Relaxed surfaces of AlGa2Ni2 (P-3m1)

Miller indices refer to the conventional cell with roughly a = 4.0 Å, c = 4.8 Å. A slab's termination, or an adsorbate's site, needn't be the most stable one. Unless it was free, the lattice is the bulk crystal's, which may come from another functional.

A (0001) slab (3 Al, 6 Ga and 6 Ni atoms), relaxed in r2SCAN:
15
Lattice="4.0202 0 0 -2.0101 3.4816 0 0 0 27.0707" pbc="T T F"
Ga 0 2.321 7.049
Ni 2.01 1.161 7.96
Al 0 0 8.597
Ni 0 2.321 9.442
Ga 2.01 1.161 10.395
Ga 0 2.321 11.821
Ni 2.01 1.161 12.847
Al 0 0 13.535
Ni 0 2.321 14.224
Ga 2.01 1.161 15.25
Ga 0 2.321 16.676
Ni 2.01 1.161 17.629
Al 0 0 18.473
Ni 0 2.321 19.11
Ga 2.01 1.161 20.022

A (01-11) slab (6 Al, 12 Ga and 12 Ni atoms), relaxed in r2SCAN:
30
Lattice="4.0202 0 0 -2.0101 5.9488 0 0 0 29.8437" pbc="T T F"
Ga 2.01 3.436 7.26
Ni 0 4.792 7.497
Al 0 0.155 7.681
Ni 2.01 1.272 8.385
Ga 0 2.739 8.74
Ga 0 5.274 9.847
Ni 0 0.808 10.143
Al 2.01 2.063 10.661
Ni 0 3.286 11.242
Ga 2.01 4.799 11.566
Ga 0 1.321 12.627
Ni 2.01 2.837 12.963
Al 0 4.077 13.518
Ni 2.01 5.312 14.046
Ga 2.01 0.881 14.387
Ga 2.01 3.359 15.457
Ni 0 4.877 15.798
Al 0 0.163 16.325
Ni 2.01 1.403 16.881
Ga 0 2.919 17.216
Ga 0 5.389 18.278
Ni 0 0.954 18.602
Al 2.01 2.177 19.183
Ni 0 3.431 19.701
Ga 2.01 4.914 19.997
Ga 0 1.501 21.104
Ni 2.01 2.968 21.458
Al 0 4.084 22.163
Ni 2.01 5.397 22.347
Ga 2.01 0.804 22.584

A (11-20) slab (6 Al, 12 Ga and 12 Ni atoms), relaxed in r2SCAN:
30
Lattice="4.8235 0 0 0 6.9632 0 0 0 24.0306" pbc="T T F"
Al 0 0 6.964
Ga 1.727 2.357 6.961
Ga 3.096 4.606 6.961
Ni 4.161 2.332 7.06
Ni 0.663 4.631 7.06
Ni 0.686 1.14 9.037
Ga 3.096 1.161 8.961
Al 0 3.482 9.022
Ga 1.727 5.802 8.961
Ni 4.137 5.823 9.037
Al 0 0 11.021
Ga 1.728 2.316 11.006
Ni 4.137 2.316 11.013
Ni 0.687 4.647 11.013
Ga 3.095 4.647 11.006
Ni 0.687 1.166 13.017
Ga 3.095 1.165 13.025
Al 0 3.482 13.01
Ga 1.728 5.798 13.025
Ni 4.137 5.797 13.017
Al 0 0 15.008
Ni 4.137 2.342 14.994
Ni 0.686 4.621 14.994
Ga 1.727 2.32 15.069
Ga 3.096 4.643 15.069
Ni 0.663 1.149 16.971
Ni 4.161 5.814 16.971
Ga 3.096 1.124 17.069
Al 0 3.482 17.067
Ga 1.727 5.839 17.069

A (10-10) slab (4 Al, 8 Ga and 8 Ni atoms), relaxed in r2SCAN with the first 7 atoms held:
20
Lattice="4.0202 0 0 0 4.8235 0 0 0 26.7459" pbc="T T F"
Ni 0 0.684 11.632
Ga 0 3.102 11.632
Ga 2.01 1.722 12.793
Ni 2.01 4.139 12.793
Al 0 0 13.953
Ni 2.01 0.684 15.114
Ga 2.01 3.102 15.114
Al 0 0.318 7.046
Ni 2.01 0.663 8.094
Ga 2.01 3.07 8.129
Ni 0 4.135 9.278
Ga 0 1.732 9.375
Al 2.01 4.809 10.452
Ga 0 1.728 16.331
Ni 0 4.133 16.262
Al 2.01 4.806 17.395
Ni 0 0.688 18.638
Ga 0 3.128 18.701
Ga 2.01 1.698 19.604
Ni 2.01 4.121 19.593

A (01-12) slab (6 Al, 12 Ga and 12 Ni atoms), relaxed in r2SCAN:
30
Lattice="4.0202 0 0 0 8.4707 0 0 0 24.0894" pbc="T T F"
Al 2.01 5.708 6.863
Ga 2.01 8.45 7.007
Ni 0 4.382 7.114
Ga 2.01 2.968 7.231
Ni 0 6.987 7.224
Al 0 0.036 9.017
Ga 0 2.884 8.964
Ni 2.01 7.118 9.032
Ni 2.01 1.369 9.129
Ga 0 5.634 9.183
Ni 0 1.514 10.937
Al 2.01 2.871 11.031
Ga 2.01 5.753 10.991
Ni 0 4.219 11.148
Ga 2.01 8.442 11.133
Ni 2.01 4.367 12.942
Ga 0 0.144 12.956
Ga 0 2.833 13.098
Al 0 5.716 13.059
Ni 2.01 7.072 13.153
Ga 2.01 2.952 14.907
Ni 0 7.217 14.961
Al 2.01 0.079 15.073
Ni 0 1.468 15.057
Ga 2.01 5.702 15.125
Ni 2.01 1.599 16.865
Ga 0 5.618 16.858
Ni 2.01 4.204 16.975
Ga 0 0.136 17.083
Al 0 2.879 17.226

A (02-21) slab (14 Al, 28 Ga and 28 Ni atoms), relaxed in r2SCAN:
70
Lattice="4.0202 0 0 0 20.512 0 0 0 25.442" pbc="T T F"
Al 0 0.312 6.969
Ga 2.01 3.41 7.344
Ga 0 13.737 7.43
Ni 2.01 1.01 7.857
Ni 2.01 14.937 7.937
Ni 0 4.676 7.958
Ni 0 11.346 8.014
Al 2.01 5.878 8.501
Ga 2.01 12.565 8.508
Al 0 16.173 8.496
Ga 0 2.411 8.675
Ga 0 9.046 8.728
Ga 2.01 19.279 8.66
Ni 0 0.135 9.425
Ni 2.01 10.359 9.376
Ni 2.01 17.04 9.442
Ni 0 6.772 9.46
Ga 2.01 8.113 10.218
Ga 0 18.385 10.218
Al 2.01 1.181 10.273
Al 0 11.433 10.303
Ga 2.01 14.76 10.326
Ga 0 4.531 10.374
Ni 2.01 5.868 11.039
Ni 0 16.13 11.019
Ni 2.01 12.49 11.126
Ni 0 2.236 11.167
Ga 2.01 3.597 11.894
Al 0 6.931 11.886
Ga 2.01 10.203 11.916
Ga 0 13.847 11.861
Al 2.01 17.177 11.855
Ga 0 20.465 11.942
Ni 2.01 1.325 12.673
Ni 0 11.584 12.68
Ni 2.01 7.937 12.762
Ni 0 18.196 12.769
Ga 0 9.317 13.526
Ga 0 15.924 13.548
Ga 2.01 19.568 13.5
Al 0 2.343 13.587
Ga 2.01 5.673 13.581
Al 2.01 12.59 13.556
Ni 0 7.031 14.316
Ni 2.01 17.284 14.275
Ni 2.01 3.391 14.423
Ni 0 13.653 14.403
Ga 0 4.761 15.116
Al 2.01 8.087 15.139
Ga 2.01 14.99 15.068
Ga 2.01 1.136 15.224
Ga 0 11.407 15.224
Al 0 18.34 15.169
Ni 0 2.48 16
Ni 2.01 12.749 15.982
Ni 2.01 19.385 16.017
Ni 0 9.161 16.066
Ga 2.01 10.474 16.714
Ga 0 0.241 16.782
Ga 2.01 17.11 16.767
Al 2.01 3.348 16.946
Ga 0 6.956 16.934
Al 0 13.643 16.941
Ni 2.01 8.175 17.428
Ni 0 4.583 17.505
Ni 2.01 14.845 17.484
Ni 0 18.51 17.585
Ga 2.01 5.784 18.012
Ga 0 16.111 18.098
Al 2.01 19.208 18.473
